Relaxed structures: C2/m Ga2O3(100) on R-3m CuAlO2(01-12)

2 cells of Ga2O3(100) on 2 of CuAlO2(01-12), with [001] along [2-1-10]; the film is strained by −2.4% and −3.3% in the plane and +3.5% along its normal. The learned potential PET-MAD placed the film on the substrate, for up to three pairs of terminations. DFT then relaxed up to 6 Å on each side of the interface, with the rest of the substrate held and the rest of the film rigid, and the same atoms of each slab alone.

The interface (16 Al, 16 Cu, 32 Ga and 80 O atoms), relaxed in r2SCAN+rVV10:
144
Lattice="5.6686 0 0 0 5.8806 0 0 0 56" pbc="T T F"
O 1.416 2.818 7.14
O 4.25 2.818 7.14
Cu 1.417 1.032 7.629
Cu 4.252 1.032 7.629
Al 2.834 3.791 7.705
Al 5.668 3.791 7.705
O 1.416 5.087 8.05
O 4.251 5.087 8.05
O 2.833 3.541 9.538
O 5.668 3.541 9.538
Cu 0.001 1.752 10.01
Cu 2.835 1.752 10.01
Al 1.416 4.711 9.98
Al 4.25 4.711 9.98
O 0 5.853 10.488
O 2.834 5.853 10.488
O 1.417 4.255 11.836
O 4.251 4.255 11.836
Cu 1.417 2.466 12.346
Cu 4.252 2.466 12.346
Al 0 5.406 12.346
Al 2.834 5.406 12.346
O 1.417 0.677 12.864
O 4.252 0.677 12.864
O 0 4.937 14.185
O 2.834 4.937 14.185
Al 1.417 0.208 14.703
Al 4.252 0.208 14.703
Cu 0 3.148 14.703
Cu 2.834 3.148 14.703
O 0 1.36 15.221
O 2.834 1.36 15.221
O 1.417 5.62 16.543
O 4.252 5.62 16.543
Al 0 0.891 17.061
Al 2.834 0.891 17.061
Cu 1.417 3.832 17.061
Cu 4.252 3.832 17.061
O 1.417 2.043 17.579
O 4.252 2.043 17.579
O 0 0.422 18.9
O 2.834 0.422 18.9
Al 1.417 1.574 19.419
Al 4.252 1.574 19.419
Cu 0 4.515 19.419
Cu 2.834 4.515 19.419
O 0 2.73 19.926
O 2.834 2.728 19.928
O 1.415 1.122 21.267
O 4.254 1.122 21.268
Cu 1.433 5.21 21.745
Cu 4.237 5.21 21.745
Al 0 2.292 21.775
Al 2.834 2.273 21.78
O 1.419 3.423 22.254
O 4.25 3.423 22.255
O 2.834 1.844 23.673
O 0.001 1.887 23.695
Cu 0.002 0.055 23.862
Cu 2.834 0.023 24.01
Al 1.452 3.076 24.123
Al 4.216 3.076 24.125
O 0.001 4.194 24.492
O 2.833 4.159 24.554
O 4.376 2.687 26.143
O 1.292 2.688 26.157
Ga 5.665 4.298 26.402
O 1.266 5.756 26.396
O 4.397 5.758 26.373
Ga 5.666 1.282 26.539
Ga 2.839 2.758 27.194
Ga 2.837 5.71 27.301
O 2.853 4.194 28.326
O 5.643 4.208 28.348
O 2.853 1.337 28.354
O 5.641 1.337 28.426
Ga 5.664 5.696 29.418
Ga 0.004 2.793 29.497
Ga 2.755 1.306 30.3
Ga 2.762 4.237 30.301
O 1.549 2.778 30.435
O 1.55 5.705 30.361
O 4.131 2.777 30.5
O 4.135 5.704 30.464
O 2.979 1.31 32.343
O 2.979 4.251 32.343
O 5.578 1.286 32.445
O 5.578 4.226 32.445
Ga 4.363 2.758 32.518
Ga 4.363 5.698 32.518
Ga 1.457 1.302 33.406
Ga 1.457 4.242 33.406
O 1.483 2.772 34.492
O 4.222 2.764 34.473
O 1.483 5.713 34.492
O 4.222 5.705 34.473
Ga 4.247 1.295 35.559
Ga 4.247 4.235 35.559
Ga 1.342 2.779 36.447
Ga 1.342 5.719 36.447
O 0.127 1.311 36.519
O 0.127 4.251 36.519
O 2.726 1.287 36.623
O 2.726 4.228 36.623
O 1.556 2.78 38.489
O 1.556 5.721 38.489
O 4.155 2.756 38.591
O 4.155 5.696 38.591
Ga 2.941 1.288 38.664
Ga 2.941 4.228 38.664
Ga 0.034 2.772 39.552
Ga 0.034 5.712 39.552
O 0.06 1.302 40.638
O 2.8 1.294 40.62
O 0.06 4.242 40.638
O 2.8 4.234 40.62
Ga 2.824 2.765 41.705
Ga 2.824 5.705 41.705
Ga 5.588 1.309 42.594
Ga 5.588 4.249 42.594
O 4.372 2.781 42.665
O 4.372 5.721 42.665
O 1.304 2.757 42.769
O 1.304 5.698 42.769
O 0.146 1.295 44.622
O 0.146 4.235 44.622
O 2.715 1.293 44.7
O 2.715 4.233 44.7
Ga 1.512 2.764 44.833
Ga 1.512 5.704 44.833
Ga 4.27 1.294 45.622
Ga 4.27 4.234 45.622
O 4.301 2.763 46.687
O 4.301 5.704 46.687
O 1.423 2.763 46.804
O 1.423 5.703 46.804
Ga 1.429 1.293 47.913
Ga 1.429 4.233 47.913
Ga 4.273 2.765 48.59
Ga 4.273 5.705 48.59
O 3.018 1.295 48.859
O 5.52 1.295 48.878
O 3.018 4.235 48.859
O 5.52 4.235 48.878

The strained slab of C2/m Ga2O3(100) alone (32 Ga and 48 O atoms), relaxed in r2SCAN+rVV10:
80
Lattice="5.6686 0 0 0 5.8806 0 0 0 35.84" pbc="T T F"
O 1.263 2.796 6.627
O 4.427 2.796 6.606
O 1.263 5.737 6.627
O 4.427 5.737 6.606
Ga 0.009 1.326 6.879
Ga 0.009 4.266 6.879
Ga 2.851 2.796 7.572
Ga 2.851 5.736 7.572
O 2.862 1.326 8.678
O 2.862 4.266 8.678
O 5.651 1.327 8.781
O 5.651 4.267 8.781
Ga 0.015 2.797 9.844
Ga 0.015 5.737 9.844
Ga 2.774 1.326 10.649
Ga 2.774 4.266 10.649
O 1.569 2.796 10.767
O 4.141 2.795 10.85
O 1.569 5.737 10.767
O 4.141 5.736 10.85
O 2.984 1.335 12.708
O 2.984 4.275 12.708
O 5.582 1.311 12.809
O 5.582 4.251 12.809
Ga 4.368 2.782 12.883
Ga 4.368 5.723 12.883
Ga 1.462 1.326 13.771
Ga 1.462 4.267 13.771
O 4.227 2.789 14.838
O 4.227 5.729 14.838
O 1.488 2.797 14.857
O 1.488 5.737 14.857
Ga 4.252 1.319 15.924
Ga 4.252 4.26 15.924
Ga 1.347 2.804 16.812
Ga 1.347 5.744 16.812
O 0.132 1.335 16.884
O 0.132 4.276 16.884
O 2.731 1.312 16.987
O 2.731 4.252 16.987
O 1.561 2.805 18.854
O 1.561 5.745 18.854
Ga 2.945 1.312 19.029
O 4.159 2.781 18.956
Ga 2.945 4.252 19.029
O 4.159 5.721 18.956
Ga 0.039 2.797 19.917
Ga 0.039 5.737 19.917
O 0.065 1.327 21.003
O 2.804 1.319 20.984
O 0.065 4.267 21.003
O 2.804 4.259 20.984
Ga 2.829 2.789 22.07
Ga 2.829 5.73 22.07
Ga 5.593 1.333 22.958
O 4.377 2.806 23.03
Ga 5.593 4.274 22.958
O 4.377 5.746 23.03
O 1.308 2.782 23.134
O 1.308 5.722 23.134
O 0.151 1.319 24.987
O 0.151 4.26 24.987
O 2.719 1.317 25.064
O 2.719 4.258 25.064
Ga 1.517 2.788 25.198
Ga 1.517 5.729 25.198
Ga 4.275 1.318 25.986
Ga 4.275 4.258 25.986
O 4.306 2.788 27.051
O 4.306 5.728 27.051
O 1.427 2.787 27.169
O 1.427 5.728 27.169
Ga 1.434 1.318 28.278
Ga 1.434 4.258 28.278
Ga 4.277 2.79 28.955
Ga 4.277 5.73 28.955
O 3.023 1.32 29.224
O 5.525 1.319 29.243
O 3.023 4.26 29.224
O 5.525 4.26 29.243
